Relaxed structures from a DFT study of the reaction O-Si(nPr)Cl2* + H2O + H2O → O-Si(nPr)Cl(OH)* + HCl + H2O (co-reactant's ligand exchange; following O-H* + Si(nPr)Cl3 → O-Si(nPr)Cl2* + HCl; the grafted Si is bonded to one O of the surface) on α-cristobalite SiO2(101) with 4.9 single silanols per nm²

They can include metastable forms and reference structures, such as a clean host or a free molecule. Learned potentials proposed many of the starting structures, and made any amorphous part.

A slab (C3ClH23O65Si33), relaxed in r2SCAN+rVV10 with the first 40 atoms held:
125
Lattice="12.8567 0 0 -2.0524 12.6918 0 0 0 27.5" pbc="T T F"
H 7.08 2.814 6
H 3.353 5.987 6
H -0.375 9.16 6
H 8.755 12.333 6
H 1.73 0.184 6.474
H 10.859 3.357 6.474
H 7.132 6.53 6.474
H 3.405 9.703 6.474
O 5.86 1.102 7.332
O 2.133 4.275 7.332
O 11.262 7.448 7.332
O 7.535 10.621 7.332
Si 6.589 2.542 7.355
Si 2.862 5.715 7.355
Si -0.866 8.888 7.355
Si 8.264 12.061 7.355
Si 2.254 0.295 7.843
O 9.267 0.518 7.773
Si 11.383 3.467 7.843
O 5.539 3.691 7.773
Si 7.656 6.64 7.843
O 1.812 6.864 7.773
Si 3.929 9.813 7.843
O 10.941 10.037 7.773
O 0 2.816 7.898
O 9.129 5.989 7.898
O 5.402 9.162 7.898
O 1.675 12.335 7.898
Si 5.232 0.017 8.345
O 2.383 1.84 8.29
Si 1.505 3.19 8.345
O 11.512 5.013 8.29
Si 10.634 6.363 8.345
O 7.785 8.186 8.29
Si 6.907 9.536 8.345
O 4.058 11.358 8.29
O 7.806 2.577 8.414
O 4.078 5.75 8.414
O 0.351 8.923 8.414
O 9.481 12.096 8.414
Si 9.108 1.722 8.848
Si 10.774 11.238 8.847
O 10.409 2.677 8.864
Si 5.378 4.892 8.853
O 6.68 5.848 8.863
Si 1.65 8.063 8.855
O 2.951 9.022 8.864
O -0.772 12.184 8.868
O 5.238 0.623 9.842
O 1.551 3.83 9.824
O 10.68 7.011 9.818
O 6.914 10.181 9.827
O 8.934 1.153 10.35
O 10.505 10.671 10.335
O 5.2 4.317 10.352
O 1.466 7.478 10.35
O 0.172 2.097 11.215
O 9.236 5.319 11.199
O 5.496 8.501 11.245
Si 4.621 0.396 11.315
Si 0.906 3.542 11.269
Si 10.019 6.735 11.256
Si 6.285 9.914 11.285
O 1.788 11.67 11.353
O -0.152 4.713 11.615
O 8.993 7.928 11.606
O 3.614 1.604 11.67
O 5.272 11.108 11.689
Si 11.056 10.818 11.845
Si 9.451 1.367 11.87
Si 5.7 4.523 11.881
Si 1.949 7.653 11.888
O -0.333 10.157 11.918
O 10.921 0.743 12.089
O 7.175 3.907 12.104
O 3.431 7.062 12.11
O 9.57 2.929 12.259
O 5.823 6.088 12.259
O 2.041 9.214 12.295
O -1.64 12.368 12.281
O 5.818 0.435 12.404
Si 12.472 1.081 12.355
O 2.058 3.582 12.401
Si 8.717 4.295 12.35
O 11.18 6.734 12.381
Si 4.971 7.455 12.375
O 7.467 9.923 12.388
Si 1.164 10.563 12.355
Si -0.369 5.854 12.747
O 8.411 0.595 12.831
Si 3.389 2.749 12.8
O 4.664 3.745 12.845
O 0.913 6.837 12.827
Si 8.771 9.044 12.758
O 10.053 10.031 12.843
Si 5.096 12.287 12.783
O -0.178 1.789 13.81
O 8.93 5.008 13.804
O 5.16 8.135 13.84
O 1.149 11.153 13.85
H 0.717 1.738 14.177
O 3.05 2.105 14.245
H 9.827 4.954 14.161
O -0.728 5.147 14.17
H 6.059 8.138 14.196
O 8.434 8.316 14.173
H -0.375 4.263 14.318
H 8.72 7.4 14.273
O 4.881 11.7 14.287
H 4.773 10.75 14.415
H 3.667 1.487 14.678
H -1.172 12.187 14.939
H 3.402 12.603 15.202
Si 1.602 11.338 15.395
O 4.537 0.022 15.51
Cl 2.793 9.732 15.894
H 1.49 0.714 16.046
C -0.957 12.385 15.993
H 11.912 0.296 16.409
H -0.3 10.388 16.507
C 0.116 11.402 16.478
H 10.191 11.284 16.734
C 10.607 12.292 16.793
H 0.423 11.633 17.503
H 10.778 12.523 17.846

A slab (C3ClH23O65Si33), relaxed in r2SCAN+rVV10 with the first 40 atoms held:
125
Lattice="12.8567 0 0 -2.0524 12.6918 0 0 0 27.5" pbc="T T F"
H 7.08 2.814 6
H 3.353 5.987 6
H -0.375 9.16 6
H 8.755 12.333 6
H 1.73 0.184 6.474
H 10.859 3.357 6.474
H 7.132 6.53 6.474
H 3.405 9.703 6.474
O 5.86 1.102 7.332
O 2.133 4.275 7.332
O 11.262 7.448 7.332
O 7.535 10.621 7.332
Si 6.589 2.542 7.355
Si 2.862 5.715 7.355
Si -0.866 8.888 7.355
Si 8.264 12.061 7.355
Si 2.254 0.294 7.843
O 9.266 0.518 7.774
Si 11.383 3.467 7.843
O 5.539 3.691 7.774
Si 7.656 6.64 7.843
O 1.812 6.864 7.774
Si 3.929 9.813 7.843
O 10.942 10.037 7.774
O 0 2.816 7.898
O 9.129 5.989 7.898
O 5.402 9.162 7.898
O 1.675 12.335 7.898
Si 5.232 0.017 8.345
O 2.383 1.84 8.29
Si 1.505 3.19 8.345
O 11.512 5.013 8.29
Si 10.634 6.363 8.345
O 7.785 8.186 8.29
Si 6.907 9.536 8.345
O 4.058 11.358 8.29
O 7.806 2.577 8.414
O 4.078 5.75 8.414
O 0.351 8.923 8.414
O 9.48 12.096 8.414
Si 10.774 11.237 8.844
Si 9.109 1.719 8.852
O 10.408 2.678 8.864
Si 5.378 4.892 8.854
O 6.68 5.848 8.863
Si 1.65 8.064 8.853
O 2.951 9.021 8.864
O -0.774 12.186 8.867
O 5.247 0.647 9.832
O 1.53 3.82 9.831
O 10.672 7.009 9.821
O 6.919 10.181 9.826
O 1.466 7.482 10.349
O 10.509 10.648 10.322
O 8.949 1.141 10.352
O 5.198 4.323 10.355
O 9.254 5.304 11.214
O 5.521 8.483 11.242
Si 4.618 0.396 11.296
O 0.152 2.112 11.267
Si 0.899 3.55 11.287
Si 10.018 6.729 11.263
Si 6.293 9.905 11.283
O 1.788 11.666 11.275
O -0.139 4.736 11.646
O 8.98 7.911 11.618
O 3.607 1.594 11.673
O 5.265 11.086 11.684
Si 11.072 10.802 11.827
Si 9.455 1.342 11.879
Si 5.706 4.516 11.883
Si 1.963 7.671 11.88
O -0.316 10.142 11.903
O 10.923 0.719 12.122
O 7.182 3.899 12.092
O 3.44 7.065 12.096
O -1.622 12.353 12.244
O 9.57 2.905 12.265
O 5.824 6.077 12.281
O 2.07 9.234 12.277
Si 1.183 10.579 12.31
O 5.807 0.415 12.394
Si 12.478 1.054 12.383
O 2.066 3.587 12.405
Si 8.725 4.275 12.356
O 11.182 6.75 12.385
Si 4.979 7.449 12.374
O 7.474 9.925 12.387
O 8.401 0.568 12.827
Si 3.392 2.745 12.8
O 4.675 3.728 12.845
Si -0.357 5.892 12.761
O 0.926 6.872 12.831
Si 8.776 9.044 12.758
O 10.068 10.018 12.826
Si 5.082 12.265 12.776
O 8.928 4.974 13.816
O 5.153 8.147 13.836
O 1.198 11.234 13.773
O -0.148 1.682 13.867
H 0.772 1.723 14.165
O 3.047 2.11 14.248
H 9.815 4.897 14.191
O -0.722 5.235 14.206
H 6.041 8.124 14.214
O 8.44 8.345 14.188
H 8.783 7.457 14.335
O 4.841 11.664 14.274
H 4.799 10.708 14.389
H -0.196 4.491 14.512
H 3.686 1.524 14.695
H -1.218 10.482 14.908
H 3.399 12.594 15.206
Si 1.492 11.483 15.345
O 4.539 0.084 15.494
H 1.575 0.06 15.834
Cl 2.461 9.808 16.047
C -1.14 10.693 15.978
H 9.971 11.972 16.021
C -0.097 11.794 16.214
H 9.618 10.269 16.328
H -0.796 9.765 16.445
C 10.34 11.067 16.51
H 0.08 11.941 17.284
H 10.373 11.259 17.585

A slab (C3ClH23O65Si33), relaxed in r2SCAN+rVV10 with the first 40 atoms held:
125
Lattice="12.8567 0 0 -2.0524 12.6918 0 0 0 27.5" pbc="T T F"
H 7.08 2.814 6
H 3.353 5.987 6
H -0.375 9.16 6
H 8.755 12.333 6
H 1.73 0.184 6.474
H 10.859 3.357 6.474
H 7.132 6.53 6.474
H 3.405 9.703 6.474
O 5.86 1.102 7.332
O 2.133 4.275 7.332
O 11.262 7.448 7.332
O 7.535 10.621 7.332
Si 6.589 2.542 7.355
Si 2.862 5.715 7.355
Si -0.866 8.888 7.355
Si 8.264 12.061 7.355
Si 2.254 0.294 7.843
O 9.266 0.518 7.774
Si 11.383 3.467 7.843
O 5.539 3.691 7.774
Si 7.656 6.64 7.843
O 1.812 6.864 7.774
Si 3.929 9.813 7.843
O 10.942 10.037 7.774
O 0 2.816 7.898
O 9.129 5.989 7.898
O 5.402 9.162 7.898
O 1.675 12.335 7.898
Si 5.232 0.017 8.345
O 2.383 1.84 8.29
Si 1.505 3.19 8.345
O 11.512 5.013 8.29
Si 10.634 6.363 8.345
O 7.785 8.186 8.29
Si 6.907 9.536 8.345
O 4.058 11.358 8.29
O 7.806 2.577 8.414
O 4.078 5.75 8.414
O 0.351 8.923 8.414
O 9.48 12.096 8.414
Si 10.775 11.238 8.845
Si 9.104 1.718 8.851
O 10.408 2.673 8.865
Si 5.378 4.893 8.851
O 6.682 5.846 8.864
Si 1.649 8.066 8.851
O 2.953 9.019 8.865
O -0.774 12.19 8.867
O 5.261 0.648 9.834
O 1.541 3.811 9.832
O 10.658 6.99 9.834
O 6.961 10.168 9.825
O 8.904 1.134 10.343
O 10.54 10.653 10.329
O 5.179 4.331 10.35
O 1.444 7.501 10.352
O 5.545 8.48 11.248
Si 4.648 0.379 11.302
O 0.127 2.131 11.283
Si 0.921 3.541 11.291
O 9.31 5.28 11.286
Si 10.046 6.72 11.302
Si 6.339 9.891 11.282
O 1.83 11.643 11.255
O -0.112 4.733 11.645
O 5.313 11.084 11.637
O 3.626 1.563 11.694
O 9.013 7.896 11.683
Si 11.102 10.816 11.833
Si 9.442 1.296 11.861
Si 5.719 4.507 11.867
Si 1.99 7.672 11.865
O -0.281 10.162 11.926
O 10.916 0.655 12.015
O 7.19 3.863 12.014
O 3.462 7.041 12.014
O 9.576 2.854 12.273
O 5.836 6.06 12.298
O 2.099 9.226 12.306
Si 1.226 10.585 12.314
O -1.606 12.369 12.253
O 5.825 0.376 12.413
Si 12.446 1.04 12.356
O 2.09 3.557 12.401
Si 8.719 4.223 12.368
O 11.241 6.742 12.397
Si 4.994 7.433 12.359
O 7.503 9.89 12.399
O 8.418 0.517 12.838
Si 3.421 2.732 12.805
O 4.704 3.713 12.837
Si -0.296 5.883 12.76
O 0.974 6.878 12.848
Si 8.829 9.055 12.81
O 10.113 10.034 12.834
Si 5.097 12.208 12.777
O 5.204 8.051 13.847
O 1.301 11.271 13.77
O -0.177 1.582 13.873
O 8.787 4.844 13.865
H 5 8.981 14.006
H -0.307 2.515 14.075
H 9.659 4.994 14.242
O -0.526 5.094 14.172
O 4.888 11.405 14.174
O 3.126 2.128 14.276
O 8.698 8.443 14.3
H 7.891 7.958 14.499
H -0.333 8.855 14.478
H 3.842 1.747 14.794
H 4.28 11.77 14.828
H 1.305 0.475 14.88
H -0.394 5.595 14.982
Si 0.784 11.5 15.289
O -0.557 12.371 15.397
C -0.578 9.055 15.526
H -1.519 9.61 15.515
H 11.262 7.159 15.799
H 0.144 7.143 16.245
H 1.475 9.354 16.188
C 0.527 9.905 16.173
Cl 2.396 12.521 16.178
C -0.781 7.732 16.253
H 0.275 10.119 17.217
H -1.044 7.894 17.301
